Relaxed crystal structures

Sr3Fe2O5 (Cmmm), relaxed in r2SCAN+U:
{"group": "Cmmm", "cell": {"a": 4.045, "b": 20.885, "c": 3.361}, "sites": [["Sr", "2a", 0, 0, 0], ["Sr", "4i", 0, 0.1878, 0], ["Fe", "4j", 0, 0.4036, 0.5], ["O", "2c", 0.5, 0, 0.5], ["O", "4j", 0, 0.0958, 0.5], ["O", "4j", 0, 0.3083, 0.5]]}

Ni4FeO5 (I4/m), relaxed in r2SCAN+U:
{"group": "I4/m", "cell": {"a": 6.698, "c": 4.173}, "sites": [["Fe", "2a", 0, 0, 0], ["Ni", "8h", 0.1976, 0.3982, 0], ["O", "2b", 0, 0, 0.5], ["O", "8h", 0.3073, 0.1041, 0]]}
